Relaxed structures from a DFT study of the reaction S (adatom) + Sb (top layer) → S (top layer) + Sb (adatom) (incorporation of an adatom) on clean Si(001)-2×1, with its top layer of Sb

They can include metastable forms and reference structures, such as a clean host or a free molecule. Learned potentials proposed many of the starting structures, and made any amorphous part.

A slab (H32SSb16Si96), relaxed in r2SCAN+rVV10 with the first 64 atoms held:
145
Lattice="15.3748 0 0 0 15.3748 0 0 0 25" pbc="T T F"
H 1.922 0.789 6
H 5.766 0.789 6
H 9.609 0.789 6
H 13.453 0.789 6
H 1.922 3.055 6
H 5.766 3.055 6
H 9.609 3.055 6
H 13.453 3.055 6
H 1.922 4.633 6
H 5.766 4.633 6
H 9.609 4.633 6
H 13.453 4.633 6
H 1.922 6.899 6
H 5.766 6.899 6
H 9.609 6.899 6
H 13.453 6.899 6
H 1.922 8.476 6
H 5.766 8.476 6
H 9.609 8.476 6
H 13.453 8.476 6
H 1.922 10.742 6
H 5.766 10.742 6
H 9.609 10.742 6
H 13.453 10.742 6
H 1.922 12.32 6
H 5.766 12.32 6
H 9.609 12.32 6
H 13.453 12.32 6
H 1.922 14.586 6
H 5.766 14.586 6
H 9.609 14.586 6
H 13.453 14.586 6
Si 1.922 1.922 6.968
Si 5.766 1.922 6.968
Si 9.609 1.922 6.968
Si 13.453 1.922 6.968
Si 1.922 5.766 6.968
Si 5.766 5.766 6.968
Si 9.609 5.766 6.968
Si 13.453 5.766 6.968
Si 1.922 9.609 6.968
Si 5.766 9.609 6.968
Si 9.609 9.609 6.968
Si 13.453 9.609 6.968
Si 1.922 13.453 6.968
Si 5.766 13.453 6.968
Si 9.609 13.453 6.968
Si 13.453 13.453 6.968
Si 0 1.922 8.327
Si 3.844 1.922 8.327
Si 7.687 1.922 8.327
Si 11.531 1.922 8.327
Si 0 5.766 8.327
Si 3.844 5.766 8.327
Si 7.687 5.766 8.327
Si 11.531 5.766 8.327
Si 0 9.609 8.327
Si 3.844 9.609 8.327
Si 7.687 9.609 8.327
Si 11.531 9.609 8.327
Si 0 13.453 8.327
Si 3.844 13.453 8.327
Si 7.687 13.453 8.327
Si 11.531 13.453 8.327
Si 3.873 0 9.691
Si 7.659 0 9.687
Si 11.55 0 9.694
Si 15.34 0 9.688
Si 3.877 3.838 9.672
Si 11.538 3.845 9.689
Si 15.35 3.84 9.676
Si 7.673 3.85 9.697
Si 3.865 7.687 9.672
Si 7.668 7.687 9.688
Si 11.571 7.687 9.674
Si 15.346 7.687 9.678
Si 3.878 11.536 9.672
Si 7.673 11.525 9.696
Si 11.538 11.529 9.689
Si 15.35 11.535 9.676
Si 1.917 0 10.972
Si 9.598 0 10.99
Si 1.933 3.829 10.954
Si 9.606 3.882 11.026
Si 1.919 7.687 10.963
Si 9.632 7.687 10.965
Si 1.933 11.545 10.954
Si 9.606 11.493 11.026
Si 5.771 0 11.125
Si 13.447 0 11.125
Si 5.762 3.835 11.103
Si 13.449 3.821 11.083
Si 5.751 7.687 11.093
Si 13.46 7.687 11.107
Si 5.762 11.54 11.103
Si 13.448 11.553 11.083
Si 1.917 1.922 12.294
Si 9.598 1.935 12.311
Si 1.942 5.751 12.264
Si 1.942 9.623 12.264
Si 9.598 13.44 12.311
Si 1.917 13.453 12.294
Si 9.65 5.83 12.364
Si 9.65 9.545 12.364
Si 5.767 1.928 12.521
Si 13.442 1.925 12.519
Si 13.441 5.731 12.461
Si 5.748 5.762 12.48
Si 5.747 9.613 12.48
Si 13.44 9.643 12.461
Si 5.768 13.447 12.52
Si 13.443 13.449 12.519
Si 0.102 1.932 13.749
Si 3.731 1.921 13.743
Si 0.096 5.655 13.656
Si 3.735 5.759 13.748
Si 7.747 5.9 13.729
Si 7.747 9.474 13.729
Si 3.734 9.615 13.748
Si 0.095 9.719 13.655
Si 0.103 13.442 13.749
Si 3.732 13.452 13.743
Si 11.412 1.937 13.761
Si 7.788 1.976 13.773
Si 11.507 5.79 13.807
Si 11.505 9.584 13.807
Si 7.788 13.4 13.773
Si 11.413 13.437 13.761
S 7.647 7.687 14.981
Sb 0.43 7.688 15.152
Sb 0.444 0 15.423
Sb 3.392 -0.001 15.428
Sb 8.132 0 15.441
Sb 11.076 -0.001 15.434
Sb 3.395 3.839 15.431
Sb 8.131 3.966 15.437
Sb 3.394 7.687 15.439
Sb 8.133 11.409 15.436
Sb 3.395 11.534 15.431
Sb 0.433 3.85 15.455
Sb 11.085 3.859 15.458
Sb 11.478 7.687 15.547
Sb 0.432 11.523 15.455
Sb 11.086 11.514 15.458
Sb 13.811 7.687 17.1

A slab (H32SSb16Si96), relaxed in r2SCAN+rVV10 with the first 64 atoms held:
145
Lattice="15.3748 0 0 0 15.3748 0 0 0 25" pbc="T T F"
H 1.922 0.789 6
H 5.766 0.789 6
H 9.609 0.789 6
H 13.453 0.789 6
H 1.922 3.055 6
H 5.766 3.055 6
H 9.609 3.055 6
H 13.453 3.055 6
H 1.922 4.633 6
H 5.766 4.633 6
H 9.609 4.633 6
H 13.453 4.633 6
H 1.922 6.899 6
H 5.766 6.899 6
H 9.609 6.899 6
H 13.453 6.899 6
H 1.922 8.476 6
H 5.766 8.476 6
H 9.609 8.476 6
H 13.453 8.476 6
H 1.922 10.742 6
H 5.766 10.742 6
H 9.609 10.742 6
H 13.453 10.742 6
H 1.922 12.32 6
H 5.766 12.32 6
H 9.609 12.32 6
H 13.453 12.32 6
H 1.922 14.586 6
H 5.766 14.586 6
H 9.609 14.586 6
H 13.453 14.586 6
Si 1.922 1.922 6.968
Si 5.766 1.922 6.968
Si 9.609 1.922 6.968
Si 13.453 1.922 6.968
Si 1.922 5.766 6.968
Si 5.766 5.766 6.968
Si 9.609 5.766 6.968
Si 13.453 5.766 6.968
Si 1.922 9.609 6.968
Si 5.766 9.609 6.968
Si 9.609 9.609 6.968
Si 13.453 9.609 6.968
Si 1.922 13.453 6.968
Si 5.766 13.453 6.968
Si 9.609 13.453 6.968
Si 13.453 13.453 6.968
Si 0 1.922 8.327
Si 3.844 1.922 8.327
Si 7.687 1.922 8.327
Si 11.531 1.922 8.327
Si 0 5.766 8.327
Si 3.844 5.766 8.327
Si 7.687 5.766 8.327
Si 11.531 5.766 8.327
Si 0 9.609 8.327
Si 3.844 9.609 8.327
Si 7.687 9.609 8.327
Si 11.531 9.609 8.327
Si 0 13.453 8.327
Si 3.844 13.453 8.327
Si 7.687 13.453 8.327
Si 11.531 13.453 8.327
Si 11.525 0 9.691
Si 15.368 0.005 9.682
Si 0.015 3.848 9.691
Si 7.681 3.847 9.693
Si 11.551 3.837 9.676
Si 3.864 3.85 9.699
Si 3.84 7.69 9.679
Si 7.672 7.692 9.69
Si 11.554 7.681 9.655
Si 15.356 7.676 9.661
Si 3.851 11.527 9.694
Si 7.678 11.527 9.691
Si 11.531 11.536 9.675
Si 15.355 11.543 9.664
Si 3.86 15.371 9.701
Si 7.671 15.37 9.699
Si 13.467 3.795 11.049
Si 9.627 3.854 11.011
Si 13.454 7.641 11.034
Si 1.894 7.709 10.996
Si 9.64 7.699 10.981
Si 1.895 11.528 11.002
Si 9.612 11.484 11.027
Si 13.446 11.582 11.035
Si 9.596 15.317 11.047
Si 1.917 15.357 11.027
Si 5.769 0.014 11.114
Si 13.45 0.051 11.052
Si 5.776 3.833 11.101
Si 1.942 3.911 11.052
Si 5.742 7.679 11.068
Si 5.771 11.537 11.085
Si 1.927 1.942 12.31
Si 9.605 1.911 12.315
Si 9.681 5.808 12.332
Si 1.81 9.613 12.347
Si 13.431 9.612 12.297
Si 13.482 5.69 12.398
Si 1.968 5.869 12.426
Si 5.726 9.601 12.437
Si 9.659 9.565 12.397
Si 1.908 13.413 12.383
Si 9.594 13.36 12.409
Si 13.446 13.533 12.405
Si 5.771 1.932 12.526
Si 13.456 1.925 12.508
Si 5.787 5.761 12.467
Si 5.77 13.46 12.483
Si 0.03 5.784 13.743
Si 11.561 5.766 13.736
Si 7.804 5.855 13.7
Si 7.719 9.406 13.697
Si 11.616 9.597 13.735
Si 15.254 9.62 13.718
Si 3.703 9.661 13.674
Si 11.52 13.444 13.742
Si 15.372 13.462 13.749
Si 0.11 1.937 13.757
Si 7.794 1.941 13.776
Si 11.427 1.919 13.755
Si 3.742 1.968 13.762
Si 3.872 5.877 13.847
Si 7.71 13.336 13.823
Si 3.796 13.481 13.776
S 7.868 7.631 14.955
Sb 0.445 0.001 15.433
Sb 3.398 0.037 15.443
Sb 0.453 3.876 15.432
Sb 8.156 3.938 15.428
Sb 11.1 3.864 15.424
Sb 11.985 7.678 15.416
Sb 14.96 7.7 15.412
Sb 3.28 11.53 15.382
Sb 11.929 11.527 15.413
Sb 14.919 11.537 15.416
Sb 11.088 15.354 15.429
Sb 3.406 3.897 15.455
Sb 3.707 7.919 15.513
Sb 7.901 11.262 15.468
Sb 8.137 15.339 15.451
Sb 5.467 10.181 16.646

A slab (H32SSb16Si96), relaxed in r2SCAN+rVV10 with the first 64 atoms held:
145
Lattice="15.3748 0 0 0 15.3748 0 0 0 25" pbc="T T F"
H 1.922 0.789 6
H 5.766 0.789 6
H 9.609 0.789 6
H 13.453 0.789 6
H 1.922 3.055 6
H 5.766 3.055 6
H 9.609 3.055 6
H 13.453 3.055 6
H 1.922 4.633 6
H 5.766 4.633 6
H 9.609 4.633 6
H 13.453 4.633 6
H 1.922 6.899 6
H 5.766 6.899 6
H 9.609 6.899 6
H 13.453 6.899 6
H 1.922 8.476 6
H 5.766 8.476 6
H 9.609 8.476 6
H 13.453 8.476 6
H 1.922 10.742 6
H 5.766 10.742 6
H 9.609 10.742 6
H 13.453 10.742 6
H 1.922 12.32 6
H 5.766 12.32 6
H 9.609 12.32 6
H 13.453 12.32 6
H 1.922 14.586 6
H 5.766 14.586 6
H 9.609 14.586 6
H 13.453 14.586 6
Si 1.922 1.922 6.968
Si 5.766 1.922 6.968
Si 9.609 1.922 6.968
Si 13.453 1.922 6.968
Si 1.922 5.766 6.968
Si 5.766 5.766 6.968
Si 9.609 5.766 6.968
Si 13.453 5.766 6.968
Si 1.922 9.609 6.968
Si 5.766 9.609 6.968
Si 9.609 9.609 6.968
Si 13.453 9.609 6.968
Si 1.922 13.453 6.968
Si 5.766 13.453 6.968
Si 9.609 13.453 6.968
Si 13.453 13.453 6.968
Si 0 1.922 8.327
Si 3.844 1.922 8.327
Si 7.687 1.922 8.327
Si 11.531 1.922 8.327
Si 0 5.766 8.327
Si 3.844 5.766 8.327
Si 7.687 5.766 8.327
Si 11.531 5.766 8.327
Si 0 9.609 8.327
Si 3.844 9.609 8.327
Si 7.687 9.609 8.327
Si 11.531 9.609 8.327
Si 0 13.453 8.327
Si 3.844 13.453 8.327
Si 7.687 13.453 8.327
Si 11.531 13.453 8.327
Si 3.878 0.002 9.689
Si 7.673 0.005 9.699
Si 11.542 0.003 9.702
Si 3.874 3.84 9.676
Si 7.672 3.847 9.691
Si 11.551 3.847 9.692
Si 15.37 3.832 9.663
Si 3.851 7.695 9.656
Si 7.678 7.682 9.69
Si 11.564 7.685 9.678
Si 15.367 7.699 9.662
Si 3.853 11.536 9.675
Si 7.662 11.527 9.693
Si 11.539 11.526 9.7
Si 15.326 11.527 9.692
Si 15.348 15.37 9.681
Si 1.923 0.001 10.969
Si 9.604 0.027 11.038
Si 1.932 3.842 10.968
Si 9.607 3.879 11.017
Si 9.635 7.645 10.999
Si 1.923 7.69 10.969
Si 5.737 7.723 11.049
Si 1.906 11.532 10.969
Si 9.597 11.499 11.021
Si 5.776 0.014 11.124
Si 5.766 3.846 11.096
Si 13.483 3.802 11.064
Si 13.481 7.712 11.064
Si 13.427 11.511 11.136
Si 5.745 11.561 11.09
Si 13.453 15.345 11.106
Si 1.932 1.923 12.291
Si 1.948 5.766 12.287
Si 9.594 9.539 12.346
Si 1.895 9.611 12.29
Si 9.59 13.442 12.324
Si 1.909 13.454 12.29
Si 9.609 1.983 12.372
Si 5.725 5.811 12.413
Si 9.657 5.769 12.42
Si 13.569 5.76 12.356
Si 5.782 1.941 12.522
Si 13.469 1.888 12.489
Si 5.702 9.637 12.451
Si 13.408 9.58 12.542
Si 13.435 13.435 12.53
Si 5.752 13.463 12.517
Si 0.114 1.921 13.738
Si 3.748 1.93 13.74
Si 11.672 5.698 13.672
Si 0.128 5.76 13.714
Si 3.761 5.779 13.733
Si 7.676 5.967 13.696
Si 7.69 9.519 13.701
Si 0.08 9.601 13.743
Si 3.709 9.61 13.735
Si 0.099 13.45 13.749
Si 3.72 13.457 13.744
Si 11.473 1.895 13.777
Si 7.781 2.041 13.821
Si 11.385 9.48 13.844
Si 7.769 13.433 13.774
Si 11.403 13.403 13.776
S 7.571 7.743 14.954
Sb 0.445 0.004 15.427
Sb 3.396 0.008 15.425
Sb 12.082 3.822 15.38
Sb 0.458 3.851 15.414
Sb 3.444 3.856 15.413
Sb 0.421 7.672 15.411
Sb 3.396 7.69 15.42
Sb 8.081 11.432 15.429
Sb 0.435 11.523 15.427
Sb 3.386 11.53 15.422
Sb 8.124 0.03 15.454
Sb 7.505 4.108 15.464
Sb 11.65 7.446 15.506
Sb 11.027 11.463 15.463
Sb 11.067 15.346 15.453
Sb 9.919 5.196 16.663

A slab (H32SSb16Si96), relaxed in r2SCAN+rVV10 with the first 64 atoms held:
145
Lattice="15.3748 0 0 0 15.3748 0 0 0 25" pbc="T T F"
H 1.922 0.789 6
H 5.766 0.789 6
H 9.609 0.789 6
H 13.453 0.789 6
H 1.922 3.055 6
H 5.766 3.055 6
H 9.609 3.055 6
H 13.453 3.055 6
H 1.922 4.633 6
H 5.766 4.633 6
H 9.609 4.633 6
H 13.453 4.633 6
H 1.922 6.899 6
H 5.766 6.899 6
H 9.609 6.899 6
H 13.453 6.899 6
H 1.922 8.476 6
H 5.766 8.476 6
H 9.609 8.476 6
H 13.453 8.476 6
H 1.922 10.742 6
H 5.766 10.742 6
H 9.609 10.742 6
H 13.453 10.742 6
H 1.922 12.32 6
H 5.766 12.32 6
H 9.609 12.32 6
H 13.453 12.32 6
H 1.922 14.586 6
H 5.766 14.586 6
H 9.609 14.586 6
H 13.453 14.586 6
Si 1.922 1.922 6.968
Si 5.766 1.922 6.968
Si 9.609 1.922 6.968
Si 13.453 1.922 6.968
Si 1.922 5.766 6.968
Si 5.766 5.766 6.968
Si 9.609 5.766 6.968
Si 13.453 5.766 6.968
Si 1.922 9.609 6.968
Si 5.766 9.609 6.968
Si 9.609 9.609 6.968
Si 13.453 9.609 6.968
Si 1.922 13.453 6.968
Si 5.766 13.453 6.968
Si 9.609 13.453 6.968
Si 13.453 13.453 6.968
Si 0 1.922 8.327
Si 3.844 1.922 8.327
Si 7.687 1.922 8.327
Si 11.531 1.922 8.327
Si 0 5.766 8.327
Si 3.844 5.766 8.327
Si 7.687 5.766 8.327
Si 11.531 5.766 8.327
Si 0 9.609 8.327
Si 3.844 9.609 8.327
Si 7.687 9.609 8.327
Si 11.531 9.609 8.327
Si 0 13.453 8.327
Si 3.844 13.453 8.327
Si 7.687 13.453 8.327
Si 11.531 13.453 8.327
Si 3.874 0 9.69
Si 7.657 0 9.689
Si 11.552 0 9.694
Si 15.343 0 9.687
Si 3.854 3.848 9.694
Si 7.675 3.847 9.692
Si 11.541 3.84 9.676
Si 15.368 3.839 9.673
Si 3.859 7.687 9.677
Si 7.661 7.687 9.678
Si 11.576 7.687 9.671
Si 15.353 7.687 9.681
Si 3.854 11.526 9.694
Si 7.675 11.527 9.692
Si 11.541 11.535 9.676
Si 15.368 11.536 9.673
Si 9.625 7.687 10.944
Si 1.92 0 10.974
Si 9.598 0 10.991
Si 13.455 3.795 11.046
Si 1.91 3.876 11.016
Si 9.617 3.87 11.015
Si 1.92 7.687 10.982
Si 1.911 11.499 11.016
Si 9.617 11.504 11.015
Si 13.456 11.58 11.046
Si 5.769 0 11.129
Si 13.449 0 11.123
Si 5.768 3.826 11.094
Si 5.755 7.687 11.086
Si 13.461 7.687 11.102
Si 5.768 11.549 11.094
Si 1.918 1.926 12.298
Si 9.599 1.933 12.316
Si 9.66 5.828 12.335
Si 9.66 9.546 12.335
Si 1.918 13.449 12.298
Si 9.6 13.442 12.315
Si 13.465 5.691 12.405
Si 1.909 5.812 12.364
Si 1.909 9.563 12.364
Si 13.465 9.684 12.405
Si 5.762 1.928 12.526
Si 13.451 1.924 12.511
Si 5.741 5.751 12.458
Si 5.74 9.624 12.458
Si 5.762 13.447 12.526
Si 13.451 13.45 12.511
Si 0.011 5.768 13.745
Si 7.758 5.815 13.688
Si 11.543 5.773 13.739
Si 0.011 9.607 13.745
Si 7.757 9.56 13.687
Si 11.542 9.601 13.74
Si 0.105 1.933 13.75
Si 3.729 1.932 13.755
Si 11.422 1.935 13.754
Si 7.786 1.976 13.777
Si 3.776 5.765 13.765
Si 3.775 9.61 13.765
Si 0.105 13.443 13.75
Si 3.729 13.443 13.755
Si 7.786 13.399 13.776
Si 11.422 13.439 13.754
S 7.859 7.687 14.911
Sb 0.439 0 15.428
Sb 3.39 0 15.43
Sb 8.139 0 15.443
Sb 11.088 0 15.431
Sb 0.45 3.86 15.431
Sb 3.406 3.852 15.448
Sb 11.092 3.875 15.428
Sb 3.583 7.687 15.441
Sb 11.98 7.687 15.415
Sb 14.939 7.687 15.422
Sb 0.45 11.515 15.43
Sb 3.406 11.523 15.449
Sb 11.09 11.499 15.428
Sb 8.13 3.964 15.463
Sb 8.128 11.412 15.462
Sb 6.081 7.684 16.701

A slab (H32SSb16Si96), relaxed in r2SCAN+rVV10 with the first 64 atoms held:
145
Lattice="15.3748 0 0 0 15.3748 0 0 0 25" pbc="T T F"
H 1.922 0.789 6
H 5.766 0.789 6
H 9.609 0.789 6
H 13.453 0.789 6
H 1.922 3.055 6
H 5.766 3.055 6
H 9.609 3.055 6
H 13.453 3.055 6
H 1.922 4.633 6
H 5.766 4.633 6
H 9.609 4.633 6
H 13.453 4.633 6
H 1.922 6.899 6
H 5.766 6.899 6
H 9.609 6.899 6
H 13.453 6.899 6
H 1.922 8.476 6
H 5.766 8.476 6
H 9.609 8.476 6
H 13.453 8.476 6
H 1.922 10.742 6
H 5.766 10.742 6
H 9.609 10.742 6
H 13.453 10.742 6
H 1.922 12.32 6
H 5.766 12.32 6
H 9.609 12.32 6
H 13.453 12.32 6
H 1.922 14.586 6
H 5.766 14.586 6
H 9.609 14.586 6
H 13.453 14.586 6
Si 1.922 1.922 6.968
Si 5.766 1.922 6.968
Si 9.609 1.922 6.968
Si 13.453 1.922 6.968
Si 1.922 5.766 6.968
Si 5.766 5.766 6.968
Si 9.609 5.766 6.968
Si 13.453 5.766 6.968
Si 1.922 9.609 6.968
Si 5.766 9.609 6.968
Si 9.609 9.609 6.968
Si 13.453 9.609 6.968
Si 1.922 13.453 6.968
Si 5.766 13.453 6.968
Si 9.609 13.453 6.968
Si 13.453 13.453 6.968
Si 0 1.922 8.327
Si 3.844 1.922 8.327
Si 7.687 1.922 8.327
Si 11.531 1.922 8.327
Si 0 5.766 8.327
Si 3.844 5.766 8.327
Si 7.687 5.766 8.327
Si 11.531 5.766 8.327
Si 0 9.609 8.327
Si 3.844 9.609 8.327
Si 7.687 9.609 8.327
Si 11.531 9.609 8.327
Si 0 13.453 8.327
Si 3.844 13.453 8.327
Si 7.687 13.453 8.327
Si 11.531 13.453 8.327
Si 3.873 0 9.688
Si 7.659 0 9.69
Si 11.547 0 9.696
Si 15.338 0 9.687
Si 3.867 3.841 9.677
Si 7.671 3.848 9.692
Si 11.55 3.847 9.692
Si 15.353 3.838 9.673
Si 3.86 7.687 9.672
Si 7.662 7.687 9.68
Si 11.577 7.687 9.676
Si 15.349 7.687 9.68
Si 3.867 11.534 9.677
Si 7.672 11.527 9.692
Si 11.55 11.528 9.693
Si 15.354 11.536 9.673
Si 9.625 7.687 10.95
Si 1.918 0 10.967
Si 9.596 0 10.999
Si 1.921 3.842 10.968
Si 9.609 3.866 11.014
Si 1.921 7.687 10.97
Si 1.922 11.532 10.968
Si 9.609 11.508 11.014
Si 5.768 0 11.125
Si 13.444 -0.001 11.124
Si 5.761 3.826 11.095
Si 13.465 3.825 11.091
Si 5.752 7.687 11.085
Si 13.463 7.687 11.113
Si 5.761 11.549 11.095
Si 13.465 11.549 11.091
Si 1.915 1.921 12.288
Si 9.593 1.934 12.324
Si 1.923 5.764 12.289
Si 9.65 5.82 12.334
Si 1.924 9.61 12.289
Si 9.65 9.555 12.334
Si 9.593 13.441 12.325
Si 1.916 13.454 12.289
Si 5.766 1.926 12.522
Si 13.442 1.925 12.519
Si 13.477 5.735 12.474
Si 5.732 5.755 12.462
Si 5.732 9.619 12.462
Si 13.477 9.64 12.475
Si 5.766 13.449 12.522
Si 13.442 13.449 12.519
Si 0.103 1.923 13.742
Si 3.728 1.922 13.74
Si 0.11 5.764 13.737
Si 3.735 5.766 13.741
Si 7.75 5.814 13.69
Si 0.11 9.611 13.737
Si 3.735 9.608 13.741
Si 7.749 9.561 13.69
Si 0.103 13.451 13.742
Si 3.729 13.452 13.74
Si 11.415 1.945 13.768
Si 7.778 1.989 13.786
Si 11.504 5.769 13.761
Si 11.504 9.605 13.761
Si 7.779 13.386 13.786
Si 11.415 13.428 13.769
S 7.587 7.688 14.914
Sb 0.443 0 15.423
Sb 3.393 0 15.423
Sb 8.13 0 15.44
Sb 11.078 0 15.433
Sb 0.447 3.846 15.424
Sb 3.396 3.843 15.424
Sb 0.44 7.688 15.422
Sb 3.404 7.687 15.419
Sb 11.811 7.686 15.426
Sb 0.448 11.528 15.424
Sb 3.398 11.531 15.424
Sb 11.067 3.88 15.459
Sb 8.149 3.985 15.484
Sb 8.147 11.39 15.483
Sb 11.065 11.494 15.46
Sb 9.332 7.69 16.731
